Relaxed structures: Fm-3m K2PtCl6(111) on P21/c Ag2SiS3(10-1)

2 cells of K2PtCl6(111) on 1 of Ag2SiS3(10-1), with [10-1] along [010]; the film is strained by −2.5% and −3.2% in the plane and +2.2% along its normal. The learned potential PET-MAD placed the film on the substrate, for up to three pairs of terminations. DFT then relaxed up to 6 Å on each side of the interface, with the rest of the substrate held and the rest of the film rigid, and the same atoms of each slab alone.

The interface (24 Ag, 48 Cl, 16 K, 8 Pt, 36 S and 12 Si atoms), relaxed in r2SCAN+rVV10:
144
Lattice="6.6115 0 0 0 11.5389 0 0 0 56" pbc="T T F"
S 4.198 0.822 6.54
S 4.877 8.892 6.585
Ag 2.662 9.858 6.661
S 0.827 11.297 7.224
Si 5.295 10.809 7.33
Ag 3.349 1.84 8.607
Ag 3.798 8.373 8.906
Si 0.85 11.022 9.367
S 5.342 10.746 9.562
S 4.996 3.421 9.748
Ag 0.905 3.632 9.681
S 5.479 6.8 9.925
S 1.849 9.319 10.119
S 1.556 1.223 10.346
S 2.246 5.504 10.563
Si 4.414 5.214 10.683
Ag 3.842 0.478 11.103
Ag 0.186 8.002 11.695
Ag 6.21 2.492 11.896
Ag 2.574 9.777 12.536
Si 2.28 5.275 12.752
S 4.436 4.983 12.874
S 4.982 9.268 13.089
S 4.6 1.23 13.309
S 1.294 3.565 13.44
S 1.676 7.066 13.66
S 1.13 11.351 13.875
Si 5.585 11.059 13.997
Ag 5.88 6.557 14.213
Ag 3.083 2.45 14.973
Ag 3.529 8.254 15.067
Ag 0.731 4.146 15.827
Si 1.026 11.183 16.043
S 5.482 10.891 16.165
S 4.935 3.637 16.38
S 5.317 7.139 16.6
S 2.011 9.474 16.731
S 1.629 1.436 16.951
S 2.176 5.721 17.166
Si 4.332 5.429 17.288
Ag 4.037 0.927 17.504
Ag 0.223 8.358 18.264
Ag 6.388 2.624 18.358
Ag 2.574 10.055 19.118
Si 2.28 5.553 19.334
S 4.436 5.261 19.456
S 4.982 9.546 19.671
S 4.6 1.508 19.891
S 1.294 3.843 20.022
S 1.676 7.345 20.242
S 1.13 0.091 20.457
Si 5.585 11.338 20.579
Ag 5.88 6.836 20.795
Ag 2.925 2.614 21.449
Ag 3.483 8.6 21.65
Ag 0.625 4.575 22.273
Si 1.126 11.406 22.657
S 5.559 11.117 22.769
S 4.904 3.874 22.978
S 5.197 7.349 23.201
S 2.166 9.803 23.423
S 1.723 1.67 23.584
Ag 4.242 1.468 23.66
S 2.094 5.89 23.788
Si 4.23 5.638 23.962
Ag 0.47 8.257 24.501
Ag 0.009 3.258 24.721
Si 2.068 5.747 26.008
S 4.249 5.39 26.099
S 1.616 7.677 26.708
S 1.072 4.11 26.752
Ag 5.908 6.921 27.083
Cl 4.842 8.137 29.349
Cl 1.521 2.374 29.476
Cl 6.39 5.307 29.534
K 4.813 2.475 29.636
Cl 3.146 5.355 29.616
Cl 6.51 11.092 29.64
Cl 3.19 11.112 29.661
K 1.579 8.343 29.777
Pt 1.53 0.578 30.932
Pt 4.819 6.359 30.874
Cl 6.515 1.595 32.248
Cl 6.465 7.349 32.191
Cl 3.133 1.608 32.265
Cl 4.82 4.576 32.349
Cl 3.246 7.399 32.251
K 1.522 4.468 32.372
Cl 1.534 10.322 32.428
K 4.848 10.274 32.427
K 1.536 0.613 35.179
Cl 6.529 3.509 35.248
K 4.842 6.382 35.179
Cl 3.223 9.279 35.248
Cl 4.837 0.575 35.258
Cl 3.157 3.517 35.25
Cl 1.532 6.345 35.258
Cl 6.463 9.287 35.25
Pt 1.535 4.459 36.615
Pt 4.84 10.228 36.615
Cl 1.538 2.573 37.974
Cl 3.152 5.412 37.98
Cl 6.524 5.404 37.978
Cl 4.844 8.342 37.974
Cl 3.218 11.173 37.978
Cl 6.457 11.182 37.98
K 4.838 2.538 38.053
K 1.533 8.308 38.053
Cl 3.223 1.586 40.947
Cl 6.463 1.594 40.95
K 1.536 4.459 40.878
Cl 3.157 7.364 40.95
Cl 6.529 7.356 40.947
K 4.842 10.229 40.878
Cl 4.837 4.422 40.957
Cl 1.532 10.191 40.957
Pt 4.84 2.536 42.315
Pt 1.535 8.305 42.315
Cl 4.844 0.65 43.673
Cl 3.218 3.481 43.678
Cl 6.457 3.489 43.679
Cl 1.538 6.419 43.673
Cl 6.524 9.25 43.678
Cl 3.152 9.259 43.679
K 1.533 0.615 43.752
K 4.838 6.385 43.752
K 4.842 2.538 46.558
Cl 3.226 5.44 46.647
K 1.536 8.308 46.558
Cl 6.531 11.209 46.647
Cl 1.533 2.485 46.661
Cl 6.463 5.448 46.657
Cl 4.839 8.254 46.661
Cl 3.157 11.217 46.657
Pt 1.532 0.607 48.043
Pt 4.838 6.377 48.043
K 1.527 4.45 49.227
K 4.833 10.219 49.227
Cl 3.158 1.555 49.406
Cl 6.502 1.551 49.393
Cl 4.836 4.48 49.391
Cl 3.197 7.32 49.393
Cl 6.464 7.325 49.406
Cl 1.53 10.249 49.391

The strained slab of Fm-3m K2PtCl6(111) alone (48 Cl, 16 K and 8 Pt atoms), relaxed in r2SCAN+rVV10:
72
Lattice="6.6115 0 0 0 11.5389 0 0 0 33.6" pbc="T T F"
Cl 1.549 2.537 6.899
Cl 3.225 5.468 6.887
Cl 6.49 5.471 6.885
Cl 4.855 8.307 6.899
Cl 3.185 11.24 6.885
Cl 6.531 11.237 6.887
K 4.856 2.569 7.055
K 1.551 8.338 7.055
Pt 1.552 0.642 8.235
Pt 4.858 6.411 8.235
Cl 3.169 1.576 9.622
Cl 6.546 1.572 9.623
Cl 4.861 4.535 9.611
Cl 3.24 7.341 9.623
Cl 6.475 7.345 9.622
Cl 1.555 10.304 9.611
K 1.553 4.481 9.699
K 4.859 10.251 9.699
K 1.554 0.635 12.512
K 4.859 6.404 12.512
Cl 4.855 0.597 12.591
Cl 3.175 3.54 12.584
Cl 6.547 3.531 12.582
Cl 1.549 6.367 12.591
Cl 3.241 9.301 12.582
Cl 6.481 9.309 12.584
Pt 1.552 4.481 13.949
Pt 4.858 10.251 13.949
Cl 1.556 2.595 15.307
Cl 3.169 5.435 15.313
Cl 6.542 5.426 15.312
Cl 4.862 8.365 15.307
Cl 3.236 11.195 15.312
Cl 6.475 11.204 15.313
K 4.856 2.561 15.386
K 1.55 8.33 15.386
K 1.554 4.481 18.212
K 4.859 10.251 18.212
Cl 3.241 1.608 18.281
Cl 6.481 1.616 18.283
Cl 4.855 4.444 18.291
Cl 3.175 7.386 18.283
Cl 6.547 7.378 18.281
Cl 1.549 10.213 18.291
Pt 4.858 2.558 19.648
Pt 1.552 8.327 19.648
Cl 4.862 0.672 21.006
Cl 3.236 3.503 21.011
Cl 6.475 3.511 21.013
Cl 1.556 6.441 21.006
Cl 3.169 9.281 21.013
Cl 6.542 9.272 21.011
K 1.55 0.637 21.085
K 4.856 6.407 21.085
K 4.86 2.561 23.891
K 1.554 8.33 23.891
Cl 1.551 2.507 23.994
Cl 3.243 5.462 23.98
Cl 6.48 5.47 23.991
Cl 4.856 8.277 23.994
Cl 3.175 11.24 23.991
Cl 6.549 11.231 23.98
Pt 1.55 0.629 25.377
Pt 4.855 6.399 25.377
K 1.545 4.472 26.561
K 4.851 10.241 26.561
Cl 3.176 1.577 26.739
Cl 6.52 1.573 26.727
Cl 4.853 4.502 26.725
Cl 3.214 7.342 26.727
Cl 6.481 7.347 26.739
Cl 1.548 10.272 26.725
